Relaxed structures: Fm-3m Pd(100) on Cm InGa3N4(010) [wurtzite (11-20)]

8 cells of Pd(100) on 1 of InGa3N4(010), with [011] along [001]; the film is strained by +3.0% and −3.2% in the plane and +0.3% along its normal. The learned potential PET-MAD placed the film on the substrate, for up to three pairs of terminations. DFT then relaxed up to 6 Å on each side of the interface, with the rest of the substrate held and the rest of the film rigid, and the same atoms of each slab alone.

The interface (Ga42In14N56Pd48), relaxed in r2SCAN+rVV10:
160
Lattice="5.6767 0 0 0.0513 10.6655 0 0 0 48" pbc="T T F"
N 0.993 0.773 7.415
N 2.895 3.227 7.627
In 2.765 5.261 7.567
N 0.87 6.091 7.572
N 2.797 8.745 7.756
Ga 2.637 10.587 7.838
Ga 1.182 2.551 7.869
Ga 1.158 7.874 7.919
In 5.63 0.019 9.089
N 3.924 6.105 9.118
N 3.65 0.702 9.232
Ga 3.817 2.658 9.206
N 0.016 3.348 9.218
Ga 5.699 5.362 9.156
Ga 3.828 8.039 9.227
N 5.69 8.57 9.284
N 1.018 0.766 10.799
In 2.882 5.346 10.816
N 0.857 5.998 10.839
Ga 2.792 0.013 10.872
Ga 0.97 2.702 10.885
N 2.871 3.216 10.862
Ga 0.977 7.957 10.895
N 2.851 8.668 10.879
In 0.002 0 12.478
N 3.672 0.67 12.478
Ga 3.78 2.625 12.478
N 5.662 3.346 12.478
Ga 5.674 5.354 12.478
N 3.914 6.117 12.478
Ga 3.816 8.043 12.478
N 0.043 8.541 12.478
Ga 2.81 0.021 14.109
N 1.05 0.784 14.109
Ga 0.952 2.711 14.109
N 2.856 3.208 14.109
In 2.866 5.333 14.109
N 0.859 6.002 14.109
Ga 0.968 7.957 14.109
N 2.85 8.679 14.109
In 0.002 0 15.741
N 3.672 0.67 15.741
Ga 3.78 2.625 15.741
N 5.662 3.346 15.741
Ga 5.674 5.354 15.741
N 3.914 6.117 15.741
Ga 3.816 8.043 15.741
N 0.043 8.541 15.741
Ga 2.81 0.021 17.373
N 1.05 0.784 17.373
Ga 0.952 2.711 17.373
N 2.856 3.208 17.373
In 2.866 5.333 17.373
N 0.859 6.002 17.373
Ga 0.968 7.957 17.373
N 2.85 8.679 17.373
In 0.002 0 19.005
N 3.672 0.67 19.005
Ga 3.78 2.625 19.005
N 5.662 3.346 19.005
Ga 5.674 5.354 19.005
N 3.914 6.117 19.005
Ga 3.816 8.043 19.005
N 0.043 8.541 19.005
Ga 2.81 0.021 20.636
N 1.05 0.784 20.636
Ga 0.952 2.711 20.636
N 2.856 3.208 20.636
In 2.866 5.333 20.636
N 0.859 6.002 20.636
Ga 0.968 7.957 20.636
N 2.85 8.679 20.636
In 0.002 0 22.268
N 3.672 0.67 22.268
Ga 3.78 2.625 22.268
N 5.662 3.346 22.268
Ga 5.674 5.354 22.268
N 3.914 6.117 22.268
Ga 3.816 8.043 22.268
N 0.043 8.541 22.268
Ga 2.81 0.021 23.9
N 1.05 0.784 23.9
Ga 0.952 2.711 23.9
N 2.856 3.208 23.9
In 2.866 5.333 23.9
N 0.859 6.002 23.9
Ga 0.968 7.957 23.9
N 2.85 8.679 23.9
N 3.674 0.671 25.524
Ga 3.792 2.624 25.502
N 5.663 3.342 25.507
Ga 5.659 5.347 25.517
Ga 3.833 8.028 25.506
N 0.05 8.54 25.514
In 0.055 10.664 25.545
N 3.891 6.099 25.577
Ga 0.981 2.697 27.122
N 2.842 3.232 27.096
N 0.85 6.025 27.131
Ga 1.009 7.964 27.138
N 2.862 8.684 27.12
Ga 2.813 0.013 27.16
N 1.065 0.782 27.178
In 2.831 5.332 27.251
Ga 3.837 2.637 28.646
N 5.62 3.409 28.603
N 3.724 0.741 28.685
Ga 5.632 5.335 28.698
Ga 3.901 8.045 28.662
N 0.051 8.592 28.663
In 0.047 0.036 28.845
N 3.901 6.144 28.853
Pd 0.528 3.402 30.648
Pd 3.266 0.734 30.728
Pd 0.599 8.711 30.718
Pd 3.292 6.077 30.792
Pd 3.308 3.426 30.904
Pd 0.557 6.084 30.935
Pd 3.349 8.761 30.932
Pd 0.551 0.81 31.167
Pd 1.919 4.749 32.836
Pd 4.773 4.75 32.826
Pd 4.79 7.418 32.839
Pd 1.968 2.116 32.892
Pd 4.729 2.11 32.868
Pd 1.944 7.416 32.855
Pd 1.984 10.067 32.885
Pd 4.785 10.076 32.86
Pd 0.497 0.758 34.797
Pd 3.34 0.752 34.834
Pd 0.508 3.426 34.814
Pd 3.352 3.434 34.81
Pd 0.518 6.085 34.798
Pd 3.358 6.085 34.806
Pd 0.532 8.749 34.817
Pd 3.379 8.745 34.806
Pd 1.922 2.088 36.752
Pd 4.761 2.088 36.752
Pd 1.935 4.755 36.752
Pd 4.774 4.755 36.752
Pd 1.948 7.421 36.752
Pd 4.786 7.421 36.752
Pd 1.961 10.088 36.752
Pd 4.799 10.088 36.752
Pd 0.497 0.754 38.688
Pd 3.335 0.754 38.688
Pd 0.51 3.42 38.688
Pd 3.348 3.42 38.688
Pd 0.522 6.086 38.688
Pd 3.361 6.086 38.688
Pd 0.535 8.753 38.688
Pd 3.374 8.753 38.688
Pd 1.923 2.087 40.612
Pd 4.762 2.087 40.612
Pd 1.936 4.753 40.612
Pd 4.775 4.753 40.612
Pd 1.949 7.42 40.612
Pd 4.787 7.42 40.612
Pd 1.962 10.086 40.612
Pd 4.8 10.086 40.612

The strained slab of Fm-3m Pd(100) alone (Pd48), relaxed in r2SCAN+rVV10:
48
Lattice="5.6767 0 0 0.0513 10.6655 0 0 0 23.04" pbc="T T F"
Pd 0.506 0.73 6.694
Pd 3.344 0.73 6.696
Pd 0.523 3.396 6.692
Pd 3.358 3.396 6.696
Pd 0.53 6.063 6.696
Pd 3.37 6.062 6.694
Pd 0.542 8.729 6.695
Pd 3.381 8.728 6.694
Pd 1.929 2.061 8.62
Pd 4.771 2.062 8.619
Pd 1.943 4.728 8.618
Pd 4.782 4.728 8.618
Pd 1.954 7.394 8.618
Pd 4.792 7.395 8.619
Pd 1.967 10.06 8.618
Pd 4.805 10.062 8.619
Pd 0.504 0.728 10.556
Pd 3.342 0.729 10.554
Pd 0.516 3.395 10.556
Pd 3.355 3.395 10.554
Pd 0.529 6.061 10.554
Pd 3.368 6.061 10.555
Pd 0.541 8.727 10.554
Pd 3.38 8.727 10.555
Pd 1.929 2.062 12.488
Pd 4.767 2.062 12.488
Pd 1.942 4.728 12.488
Pd 4.78 4.728 12.488
Pd 1.955 7.394 12.488
Pd 4.793 7.394 12.488
Pd 1.968 10.061 12.488
Pd 4.806 10.061 12.488
Pd 0.503 0.727 14.424
Pd 3.342 0.727 14.424
Pd 0.516 3.393 14.424
Pd 3.355 3.393 14.424
Pd 0.529 6.059 14.424
Pd 3.368 6.059 14.424
Pd 0.542 8.726 14.424
Pd 3.38 8.726 14.424
Pd 1.93 2.06 16.348
Pd 4.769 2.06 16.348
Pd 1.943 4.727 16.348
Pd 4.781 4.727 16.348
Pd 1.956 7.393 16.348
Pd 4.794 7.393 16.348
Pd 1.969 10.059 16.348
Pd 4.807 10.059 16.348
